Relaxed point defects in Sr6ZrO8 (Fm-3m)

Each is one defect in a periodic cell, named by the atoms that it adds and removes. Nearby atoms may have rearranged, and its site needn't be the most stable one. Unless it was free, the lattice is the bulk crystal's, which may come from another functional.

Na in place of one Sr atom (NaO32Sr23Zr4, charge +1), loosely relaxed in r2SCAN:
60
Lattice="0 10.1444 0 -10.1444 0 0 0 0 10.1444" pbc="T T T"
O -5.073 2.896 0.015
O 0 7.95 0.027
Sr -7.58 2.506 0.072
Sr -2.567 2.51 0.072
O -0.004 1.81 0.716
O -10.143 0.726 1.804
O -5.073 5.104 2.126
Sr -7.578 0.072 2.5
Sr -2.562 0.072 2.503
Sr -7.63 5.034 2.522
Sr -2.516 5.036 2.519
Sr -0.003 7.475 2.545
Sr -5.074 7.608 2.516
O -7.648 7.66 2.517
O -2.501 7.661 2.515
O -7.537 2.562 2.559
Sr -5.079 2.597 2.592
O -2.617 2.562 2.56
Na -0.003 2.778 2.773
O -5.071 0.021 2.891
O -0.001 5.13 2.935
Zr -5.073 0.001 5.041
Sr -7.632 2.531 5.032
Sr -2.518 2.528 5.035
O 0 7.22 5.05
Sr -7.585 7.598 5.048
Sr -2.56 7.597 5.045
O -5.073 7.999 5.042
O -7.221 10.14 5.02
O -2.926 10.138 5.019
O -5.075 2.13 5.1
O -0.003 2.938 5.123
Zr -10.142 5.057 5.059
O -8.006 5.069 5.06
O -2.134 5.067 5.059
O -0.002 5.057 7.221
O -5.075 10.123 7.184
Sr 0 2.555 7.464
Sr 0 7.525 7.521
Sr -5.073 2.52 7.602
Sr -2.559 5.047 7.59
Sr -7.589 5.053 7.59
O -7.621 7.602 7.597
Sr -5.073 7.579 7.574
O -2.524 7.598 7.595
Sr -7.567 10.14 7.558
Sr -2.582 10.134 7.557
O -7.647 2.521 7.659
O -2.499 2.516 7.661
O -0.003 0.033 7.952
O -5.074 5.047 7.992
Zr -0.001 9.947 9.949
O -7.221 5.024 10.132
Zr -5.074 5.045 10.14
O -2.926 5.027 10.13
O -5.072 7.188 10.117
Sr -7.566 7.563 10.135
Sr -2.578 7.566 10.133
O -8.049 10.079 10.073
O -2.098 10.081 10.074

Na in place of one Sr atom (NaO32Sr23Zr4, atomic moments summing to 0.2 μB), loosely relaxed in r2SCAN:
60
Lattice="0 10.1444 0 -10.1444 0 0 0 0 10.1444" pbc="T T T"
O -0.07 10.028 2.043
O -5.087 5.089 2.078
O -8.55 2.527 2.171
Sr -7.768 5.002 2.431
Sr -2.523 0.005 2.508
Sr -7.726 0.061 2.495
O -7.131 2.535 2.517
O -2.545 2.533 2.5
Sr -2.502 5.071 2.471
O -7.661 7.61 2.472
Sr -5.123 7.599 2.509
O -2.581 7.61 2.487
Sr -0.04 7.587 2.548
Sr -4.903 2.575 2.555
Na -0.361 2.547 2.815
O -0.078 5.157 2.934
O -5.087 10.142 2.891
O -7.273 0.005 5.015
O -2.971 0.003 5.04
O -5.094 2.136 5.048
Sr -7.701 2.53 4.992
O -8.05 5.045 5.002
O -2.197 5.068 5.038
Zr -0.051 5.073 5.018
Sr -7.628 7.578 5.007
Sr -2.591 7.599 5.026
O -5.113 7.994 5.035
Zr -5.118 10.14 5.005
Sr -2.547 2.539 5.053
O -0.061 2.944 5.109
O -0.035 7.237 5.059
O -5.116 0.002 7.165
O -0.029 5.09 7.181
O -7.639 2.527 7.547
Sr -0.029 2.544 7.493
Sr -5.098 2.553 7.526
Sr -5.111 7.604 7.548
Sr -0.036 7.591 7.525
Sr -7.648 10.135 7.543
O -2.557 2.53 7.584
Sr -7.642 5.066 7.555
Sr -2.56 5.072 7.573
O -7.646 7.604 7.56
O -2.575 7.612 7.572
Sr -2.575 10.142 7.57
O -0.036 0.02 7.983
O -5.101 5.077 7.953
O -8.075 0.008 10.094
O -2.144 0.03 10.097
Sr -7.517 2.506 10.097
Sr -2.595 2.551 10.122
O -5.05 2.925 10.087
O -7.237 5.046 10.083
Zr -5.098 5.075 10.11
O -2.959 5.083 10.094
O -5.106 7.219 10.092
Sr -7.6 7.582 10.101
Sr -2.616 7.595 10.107
O -0.034 7.943 10.072
Zr -0.039 9.958 10.122

Na in place of one Sr atom (NaO64Sr47Zr8, charge -1), relaxed in r2SCAN:
120
Lattice="-10.1444 0 10.1444 0 10.1444 10.1444 -10.1444 10.1444 0" pbc="T T T"
Zr 0.001 0.014 0.013
O -5.065 5.074 2.136
O -10.143 10.079 2.12
Sr -5.049 2.536 2.535
O -2.57 2.536 2.537
Sr -7.599 5.071 2.533
O -7.608 7.602 2.537
Sr -5.072 7.608 2.536
Sr -12.61 10.183 2.547
Sr -7.676 10.184 2.547
Na -10.143 12.685 2.543
Sr -12.613 12.67 5.034
Sr -7.675 12.668 5.033
O -5.066 2.136 5.074
Sr -7.599 2.533 5.071
O -8.003 5.069 5.069
O -2.144 5.072 5.07
Zr 0 5.058 5.058
O -10.144 7.207 5.069
Sr -12.677 7.611 5.066
Sr -7.611 7.61 5.066
Sr -2.536 7.6 5.07
O -5.078 8.001 5.074
Zr -15.206 10.148 5.068
O -13.065 10.136 5.08
O -7.223 10.136 5.08
Zr -5.082 10.148 5.068
O -10.145 13.096 5.133
O -10.144 5.069 7.207
O -15.21 10.142 7.215
O -5.077 10.142 7.215
O -10.144 15.23 7.229
O -7.608 2.536 7.602
Sr -5.072 2.536 7.608
Sr -12.677 5.065 7.61
Sr -7.611 5.066 7.61
Sr -2.536 5.069 7.599
Sr -15.214 7.608 7.608
O -12.675 7.607 7.608
Sr -10.144 7.608 7.608
O -7.614 7.608 7.609
Sr -5.075 7.608 7.608
O -2.547 7.607 7.609
Sr 0 7.609 7.608
Sr -17.752 10.146 7.616
Sr -12.678 10.149 7.605
Sr -7.61 10.15 7.605
Sr -2.536 10.146 7.616
O -12.68 12.679 7.614
Sr -10.144 12.702 7.621
O -7.608 12.679 7.614
Sr -5.072 12.68 7.608
O -5.078 5.074 8.001
O -10.144 10.147 8.009
O -10.143 2.12 10.078
Zr -15.206 5.068 10.148
O -13.065 5.081 10.136
O -7.223 5.08 10.135
Zr -5.082 5.069 10.148
O -15.21 7.215 10.142
O -5.077 7.216 10.142
Sr -17.752 7.617 10.147
Sr -2.536 7.618 10.147
O -10.144 8.008 10.147
O -18.145 10.145 10.145
O -12.285 10.147 10.146
Zr -10.144 10.148 10.148
O -8.002 10.146 10.147
O -2.143 10.146 10.144
Sr -12.689 12.684 10.146
Sr -7.599 12.683 10.146
O -15.223 13.08 10.141
O -5.065 13.08 10.142
O -13.081 15.217 10.144
O -7.207 15.216 10.144
O -10.144 18.131 10.129
Sr -12.611 2.549 10.185
Sr -7.677 2.547 10.184
Sr -12.677 7.606 10.15
Sr -7.611 7.605 10.151
O -10.144 12.288 10.152
O -10.144 10.152 12.288
O -15.223 15.219 12.281
Sr -12.613 5.032 12.668
Sr -7.676 5.033 12.668
O -12.681 7.614 12.68
Sr -10.144 7.622 12.702
O -7.608 7.614 12.68
Sr -5.072 7.608 12.68
Sr -12.689 10.145 12.683
Sr -7.599 10.146 12.683
O -17.718 12.681 12.68
Sr -15.239 12.68 12.679
O -12.682 12.68 12.681
Sr -10.144 12.68 12.68
O -7.607 12.681 12.681
Sr -12.689 15.215 12.677
O -12.681 17.747 12.681
Sr -10.144 17.738 12.657
O -10.145 5.134 13.095
O -15.223 10.142 13.08
O -5.066 10.142 13.08
O -10.145 15.208 13.072
O -10.144 7.23 15.23
O -13.081 10.145 15.216
O -7.208 10.144 15.216
O -15.223 12.281 15.218
Sr -12.69 12.678 15.216
O -10.144 13.072 15.207
O -18.145 15.215 15.215
O -12.286 15.214 15.213
Zr -10.144 15.212 15.212
Sr -17.752 17.744 15.214
O -15.211 18.145 15.218
O -12.68 12.681 17.747
Sr -10.144 12.658 17.738
Sr -17.752 15.214 17.743
O -17.742 17.752 17.753
O -10.144 10.13 18.13
O -15.211 15.218 18.145
